Relaxed structures from a DFT study of the reaction O-H* + MgCp2 → O-Mg(C5H5)* + CpH (first ligand exchange) on α-cristobalite SiO2(101) with 4.9 single silanols per nm²

They can include metastable forms and reference structures, such as a clean host or a free molecule. Learned potentials proposed many of the starting structures, and made any amorphous part.

A slab (C5H20MgO64Si32), relaxed in r2SCAN+rVV10 with the first 40 atoms held:
122
Lattice="12.8567 0 0 -2.0524 12.6918 0 0 0 25" pbc="T T F"
H 7.08 2.814 6
H 3.353 5.987 6
H -0.375 9.16 6
H 8.755 12.333 6
H 1.73 0.184 6.474
H 10.859 3.357 6.474
H 7.132 6.53 6.474
H 3.405 9.703 6.474
O 5.86 1.102 7.332
O 2.133 4.275 7.332
O 11.262 7.448 7.332
O 7.535 10.621 7.332
Si 6.589 2.542 7.355
Si 2.862 5.715 7.355
Si -0.866 8.888 7.355
Si 8.264 12.061 7.355
Si 2.254 0.295 7.843
O 9.267 0.518 7.774
Si 11.383 3.467 7.843
O 5.539 3.691 7.774
Si 7.656 6.64 7.843
O 1.812 6.864 7.774
Si 3.929 9.813 7.843
O 10.941 10.037 7.774
O 0 2.816 7.898
O 9.129 5.989 7.898
O 5.402 9.162 7.898
O 1.675 12.335 7.898
Si 5.232 0.017 8.345
O 2.383 1.84 8.29
Si 1.505 3.19 8.345
O 11.512 5.013 8.29
Si 10.634 6.363 8.345
O 7.785 8.186 8.29
Si 6.907 9.536 8.345
O 4.058 11.358 8.29
O 7.806 2.577 8.414
O 4.078 5.75 8.414
O 0.351 8.923 8.414
O 9.481 12.096 8.414
Si 9.105 1.72 8.849
O 10.407 2.675 8.865
Si 5.376 4.889 8.854
O 6.679 5.847 8.865
Si 1.651 8.068 8.859
O 2.957 9.018 8.862
Si 10.78 11.238 8.853
O -0.776 12.195 8.863
O 5.277 0.672 9.81
O 1.524 3.823 9.83
O 10.647 7.001 9.826
O 6.904 10.171 9.831
O 5.182 4.297 10.346
O 8.917 1.146 10.352
O 1.462 7.532 10.372
O 10.579 10.666 10.351
Si 4.545 0.402 11.215
O 0.031 2.194 11.25
O 9.158 5.364 11.243
O 1.729 11.675 11.153
Si 0.851 3.593 11.274
Si 9.965 6.77 11.264
O 5.471 8.512 11.282
Si 6.248 9.93 11.281
O 3.527 1.618 11.511
O -0.138 4.825 11.606
O 8.96 7.991 11.594
O 5.226 11.14 11.63
Si 9.393 1.378 11.881
Si 5.63 4.496 11.89
Si 1.913 7.76 11.916
Si 11.072 10.881 11.881
O -0.316 10.279 12.117
O 10.849 0.757 12.161
O 7.113 3.911 12.15
O 3.376 7.127 12.175
O -1.681 12.453 12.245
O 9.499 2.943 12.251
O 5.727 6.063 12.258
O 2.04 9.316 12.321
O 5.709 0.451 12.351
Si 12.4 1.135 12.383
O 2.002 3.57 12.414
Si 8.654 4.314 12.378
O 11.118 6.777 12.397
Si 4.933 7.459 12.404
O 7.417 9.98 12.4
Si 1.221 10.729 12.399
Si 3.32 2.676 12.722
Si 8.741 9.113 12.744
Si 4.99 12.326 12.694
O 8.325 0.595 12.829
O 4.586 3.683 12.825
Si -0.397 5.943 12.751
O 0.849 6.966 12.848
O 10.013 10.105 12.835
O 8.886 4.988 13.844
O 1.532 11.5 13.752
O -0.222 1.8 13.854
O 5.181 8.098 13.878
H 3.211 0.883 14.043
O 3.03 1.839 14.087
H 0.681 1.738 14.194
H 9.793 4.951 14.177
O -0.744 5.217 14.168
H 6.1 8.116 14.179
O 8.385 8.395 14.164
O 4.637 11.662 14.182
H -0.334 4.364 14.346
H 8.777 7.533 14.341
H 5.361 11.237 14.659
Mg 2.838 10.991 15.03
H 3.033 8.054 15.737
C 2.971 9.01 16.233
H 0.778 9.327 16.463
H 5.115 9.549 16.505
C 1.786 9.678 16.625
C 4.074 9.811 16.627
C 2.153 10.899 17.244
C 3.57 10.981 17.248
H 1.475 11.628 17.661
H 4.158 11.777 17.68

A slab (C5H20MgO64Si32), relaxed in r2SCAN+rVV10 with the first 40 atoms held:
122
Lattice="12.8567 0 0 -2.0524 12.6918 0 0 0 25" pbc="T T F"
H 7.08 2.814 6
H 3.353 5.987 6
H -0.375 9.16 6
H 8.755 12.333 6
H 1.73 0.184 6.474
H 10.859 3.357 6.474
H 7.132 6.53 6.474
H 3.405 9.703 6.474
O 5.86 1.102 7.332
O 2.133 4.275 7.332
O 11.262 7.448 7.332
O 7.535 10.621 7.332
Si 6.589 2.542 7.355
Si 2.862 5.715 7.355
Si -0.866 8.888 7.355
Si 8.264 12.061 7.355
Si 2.254 0.294 7.843
O 9.266 0.518 7.774
Si 11.383 3.467 7.843
O 5.539 3.691 7.774
Si 7.656 6.64 7.843
O 1.812 6.864 7.774
Si 3.929 9.813 7.843
O 10.942 10.037 7.774
O 0 2.816 7.898
O 9.129 5.989 7.898
O 5.402 9.162 7.898
O 1.675 12.335 7.898
Si 5.232 0.017 8.345
O 2.383 1.84 8.29
Si 1.505 3.19 8.345
O 11.512 5.013 8.29
Si 10.634 6.363 8.345
O 7.785 8.186 8.29
Si 6.907 9.536 8.345
O 4.058 11.358 8.29
O 7.806 2.577 8.414
O 4.078 5.75 8.414
O 0.351 8.923 8.414
O 9.48 12.096 8.414
Si 9.106 1.72 8.85
O 10.407 2.675 8.865
Si 5.376 4.889 8.855
O 6.678 5.847 8.864
Si 1.651 8.068 8.859
O 2.957 9.017 8.862
Si 10.78 11.238 8.854
O -0.777 12.196 8.863
O 5.277 0.674 9.809
O 1.524 3.826 9.829
O 10.645 7.003 9.825
O 6.905 10.172 9.831
O 5.185 4.299 10.348
O 8.92 1.143 10.351
O 1.459 7.531 10.372
O 10.583 10.664 10.35
Si 4.545 0.404 11.215
O 0.03 2.199 11.249
O 9.157 5.37 11.245
O 1.73 11.677 11.155
Si 0.851 3.597 11.273
Si 9.964 6.775 11.264
O 5.473 8.514 11.283
Si 6.249 9.933 11.281
O 3.528 1.619 11.512
O -0.138 4.829 11.606
O 8.961 7.997 11.597
O 5.226 11.143 11.628
Si 9.396 1.379 11.88
Si 5.633 4.498 11.893
Si 1.914 7.759 11.914
Si 11.076 10.884 11.881
O -0.313 10.281 12.121
O 10.852 0.758 12.162
O 9.502 2.944 12.242
O 7.115 3.914 12.154
O 3.377 7.125 12.167
O -1.677 12.457 12.238
O 5.711 0.454 12.35
O 5.729 6.065 12.261
O 2.043 9.315 12.319
Si 12.404 1.138 12.383
O 2.003 3.575 12.411
Si 8.658 4.316 12.379
O 11.12 6.784 12.395
Si 4.932 7.46 12.403
O 7.417 9.986 12.4
Si 1.225 10.728 12.401
Si 3.32 2.68 12.721
Si 8.742 9.12 12.746
Si 4.992 12.33 12.693
O 8.327 0.598 12.828
O 4.589 3.684 12.826
Si -0.397 5.948 12.751
O 0.852 6.966 12.85
O 10.014 10.111 12.835
O 8.896 4.981 13.847
O 1.54 11.494 13.756
O -0.217 1.799 13.853
O 5.17 8.101 13.878
H 3.212 0.891 14.05
O 3.023 1.846 14.087
H 0.688 1.744 14.189
H 9.805 4.95 14.174
O -0.752 5.224 14.167
H 6.085 8.124 14.186
O 8.384 8.407 14.167
O 4.641 11.667 14.182
H -0.326 4.383 14.363
H 8.795 7.559 14.361
H 5.369 11.27 14.674
Mg 2.849 10.995 15.034
H 3.134 8.084 15.828
C 3.031 9.052 16.296
H 0.824 9.301 16.481
H 5.152 9.669 16.593
C 1.817 9.69 16.65
C 4.099 9.9 16.686
C 2.131 10.939 17.241
C 3.545 11.068 17.267
H 1.423 11.657 17.627
H 4.096 11.896 17.689

A slab (C5H20MgO64Si32), relaxed in r2SCAN+rVV10 with the first 40 atoms held:
122
Lattice="12.8567 0 0 -2.0524 12.6918 0 0 0 25" pbc="T T F"
H 7.08 2.814 6
H 3.353 5.987 6
H -0.375 9.16 6
H 8.755 12.333 6
H 1.73 0.184 6.474
H 10.859 3.357 6.474
H 7.132 6.53 6.474
H 3.405 9.703 6.474
O 5.86 1.102 7.332
O 2.133 4.275 7.332
O 11.262 7.448 7.332
O 7.535 10.621 7.332
Si 6.589 2.542 7.355
Si 2.862 5.715 7.355
Si -0.866 8.888 7.355
Si 8.264 12.061 7.355
Si 2.254 0.294 7.843
O 9.266 0.518 7.774
Si 11.383 3.467 7.843
O 5.539 3.691 7.774
Si 7.656 6.64 7.843
O 1.812 6.864 7.774
Si 3.929 9.813 7.843
O 10.942 10.037 7.774
O 0 2.816 7.898
O 9.129 5.989 7.898
O 5.402 9.162 7.898
O 1.675 12.335 7.898
Si 5.232 0.017 8.345
O 2.383 1.84 8.29
Si 1.505 3.19 8.345
O 11.512 5.013 8.29
Si 10.634 6.363 8.345
O 7.785 8.186 8.29
Si 6.907 9.536 8.345
O 4.058 11.358 8.29
O 7.806 2.577 8.414
O 4.078 5.75 8.414
O 0.351 8.923 8.414
O 9.48 12.096 8.414
Si 9.106 1.72 8.849
O 10.407 2.676 8.864
Si 5.378 4.891 8.855
O 6.679 5.848 8.863
Si 1.649 8.065 8.852
O 2.953 9.018 8.864
Si 10.781 11.237 8.852
O -0.776 12.195 8.863
O 5.253 0.668 9.816
O 1.529 3.845 9.818
O 10.655 7.015 9.819
O 6.901 10.166 9.833
O 1.437 7.49 10.345
O 10.596 10.655 10.348
O 8.937 1.143 10.354
O 5.199 4.305 10.35
O 0.08 2.194 11.236
O 9.161 5.404 11.245
O 1.761 11.69 11.242
Si 4.589 0.42 11.26
Si 0.864 3.611 11.264
Si 9.979 6.801 11.262
O 5.495 8.546 11.349
Si 6.265 9.967 11.303
O 3.562 1.624 11.589
O -0.154 4.816 11.605
O 8.988 8.028 11.598
O 5.257 11.188 11.629
Si 9.437 1.411 11.867
Si 5.671 4.524 11.887
Si 1.942 7.69 11.872
Si 11.093 10.88 11.874
O 7.145 3.914 12.145
O 3.404 7.048 12.066
O -0.295 10.263 12.115
O 10.891 0.783 12.164
O 9.555 2.982 12.2
O 5.785 6.089 12.249
O 2.08 9.256 12.246
O -1.638 12.453 12.215
O 5.755 0.456 12.375
Si 12.453 1.139 12.371
O 2.028 3.624 12.388
Si 8.683 4.334 12.368
O 11.14 6.796 12.388
Si 4.929 7.452 12.411
O 7.46 10.027 12.395
Si 1.253 10.634 12.369
Si 3.343 2.747 12.737
Si -0.392 5.943 12.747
O 4.623 3.73 12.833
O 0.886 6.928 12.836
Si 8.765 9.141 12.757
O 10.043 10.129 12.848
Si 5.014 12.291 12.795
O 8.376 0.66 12.858
O -0.143 1.785 13.841
O 8.914 4.975 13.848
O 1.471 11.308 13.837
O 4.996 8.023 13.92
H 0.775 1.775 14.148
O 2.979 2.023 14.152
H 9.822 4.956 14.18
O -0.764 5.24 14.169
O 8.43 8.433 14.178
H 3.389 1.171 14.334
H 8.753 7.54 14.333
H 5.839 8.338 14.263
H 2.326 11.158 14.259
O 4.976 11.803 14.293
H -0.256 4.474 14.452
H 10.455 2.451 14.858
Mg 8.401 0.223 15.019
C 9.936 1.857 15.596
H 11.31 0.12 15.849
H 8.118 3.065 16.045
C 10.386 0.614 16.11
C 8.705 2.175 16.221
C 9.432 0.166 17.065
C 8.396 1.132 17.134
H 7.444 11.953 17.651
H 7.529 1.087 17.776
